Relaxed structures: I41/amd Sn(101) on P-6m2 ZrTe(11-20)

4 cells of Sn(101) on 3 of ZrTe(11-20), with [10-1] along [1-100]; the film is strained by −0.4% and −1.4% in the plane and +1.1% along its normal. The learned potential PET-MAD placed the film on the substrate, for up to three pairs of terminations. DFT then relaxed up to 6 Å on each side of the interface, with the rest of the substrate held and the rest of the film rigid, and the same atoms of each slab alone.

The interface (Sn40Te21Zr21), relaxed in r2SCAN+rVV10:
82
Lattice="0 6.5565 0 -11.6204 0 0 0 0 40.32" pbc="T T F"
Te -9.685 4.064 7.232
Te -5.811 4.064 7.232
Te -1.938 4.064 7.232
Zr -7.751 6.012 8.129
Zr -3.878 6.012 8.129
Zr -0.004 6.012 8.129
Te -9.685 1.07 9.488
Te -5.811 1.07 9.488
Te -1.938 1.07 9.488
Zr -7.746 3.297 9.451
Zr -3.872 3.297 9.451
Zr 0.001 3.297 9.451
Te -9.684 4.335 11.376
Te -5.811 4.335 11.376
Te -1.937 4.335 11.376
Zr -7.747 6.511 11.394
Zr -3.873 6.511 11.394
Zr 0 6.511 11.394
Te -9.684 1.093 13.281
Te -5.81 1.093 13.281
Te -1.937 1.093 13.281
Zr -7.747 3.278 13.281
Zr -3.873 3.278 13.281
Zr 0 3.278 13.281
Zr -7.747 0.001 15.165
Te -9.686 4.37 15.164
Te -5.801 4.367 15.165
Te -1.934 4.363 15.185
Zr -11.613 6.545 15.164
Zr -3.872 6.549 15.177
Zr -7.747 3.253 17.007
Te -1.905 1.045 17.087
Te -9.681 1.059 17.109
Te -5.825 1.055 17.098
Zr -11.614 3.278 17.063
Zr -3.862 3.272 17.078
Te -5.875 4.355 18.928
Zr -3.811 6.35 18.868
Te -9.624 4.314 18.969
Zr -0.003 6.404 18.987
Zr -7.768 0.041 19.062
Te -1.888 4.157 19.104
Sn -4.853 1.872 20.54
Sn -10.463 1.895 20.722
Sn -1.898 0.638 21.209
Sn -7.583 2.015 21.505
Sn -7.616 4.987 21.743
Sn -4.651 5.639 21.916
Sn -10.683 5.655 21.953
Sn -2.773 3.348 22.133
Sn -10.553 3.158 23.488
Sn -7.611 0.421 24.013
Sn -1.804 0.077 24.071
Sn -4.884 3.282 24.329
Sn -4.715 0.36 24.627
Sn -10.516 0.42 24.657
Sn -7.846 3.898 24.725
Sn -1.562 3.809 24.808
Sn -7.625 1.627 26.839
Sn -1.814 1.627 26.839
Sn -10.53 4.905 26.839
Sn -4.719 4.905 26.839
Sn -10.531 1.978 27.535
Sn -4.721 1.978 27.535
Sn -7.626 5.256 27.535
Sn -1.815 5.256 27.535
Sn -7.627 3.103 29.681
Sn -1.816 3.103 29.681
Sn -10.532 6.381 29.681
Sn -4.721 6.381 29.681
Sn -7.626 0.172 30.361
Sn -1.815 0.172 30.361
Sn -10.531 3.45 30.361
Sn -4.721 3.45 30.361
Sn -10.523 1.2 32.438
Sn -4.713 1.2 32.438
Sn -7.618 4.478 32.438
Sn -1.808 4.478 32.438
Sn -7.621 1.568 33.089
Sn -1.811 1.568 33.089
Sn -10.526 4.846 33.089
Sn -4.716 4.846 33.089

The strained slab of I41/amd Sn(101) alone (Sn40), relaxed in r2SCAN+rVV10:
40
Lattice="0 6.5565 0 -11.6204 0 0 0 0 25.6" pbc="T T F"
Sn -10.498 1.711 7.134
Sn -4.688 1.711 7.134
Sn -7.593 4.99 7.134
Sn -1.782 4.99 7.134
Sn -7.593 2.066 7.481
Sn -1.782 2.066 7.481
Sn -10.498 5.345 7.481
Sn -4.688 5.345 7.481
Sn -7.592 0.099 9.703
Sn -1.782 0.099 9.702
Sn -10.497 3.378 9.702
Sn -4.687 3.378 9.703
Sn -10.497 0.395 10.213
Sn -4.687 0.395 10.213
Sn -7.592 3.673 10.213
Sn -1.782 3.673 10.213
Sn -7.588 1.601 12.445
Sn -1.778 1.601 12.445
Sn -10.493 4.879 12.445
Sn -4.683 4.879 12.445
Sn -10.494 1.951 13.141
Sn -4.684 1.951 13.141
Sn -7.589 5.229 13.141
Sn -1.779 5.229 13.141
Sn -7.59 3.077 15.287
Sn -1.78 3.077 15.287
Sn -10.495 6.355 15.287
Sn -4.685 6.355 15.287
Sn -7.589 0.145 15.967
Sn -1.779 0.145 15.967
Sn -10.494 3.424 15.967
Sn -4.684 3.424 15.967
Sn -10.486 1.174 18.044
Sn -4.676 1.174 18.044
Sn -7.581 4.452 18.044
Sn -1.771 4.452 18.044
Sn -7.584 1.542 18.695
Sn -1.774 1.542 18.695
Sn -10.489 4.82 18.695
Sn -4.679 4.82 18.695
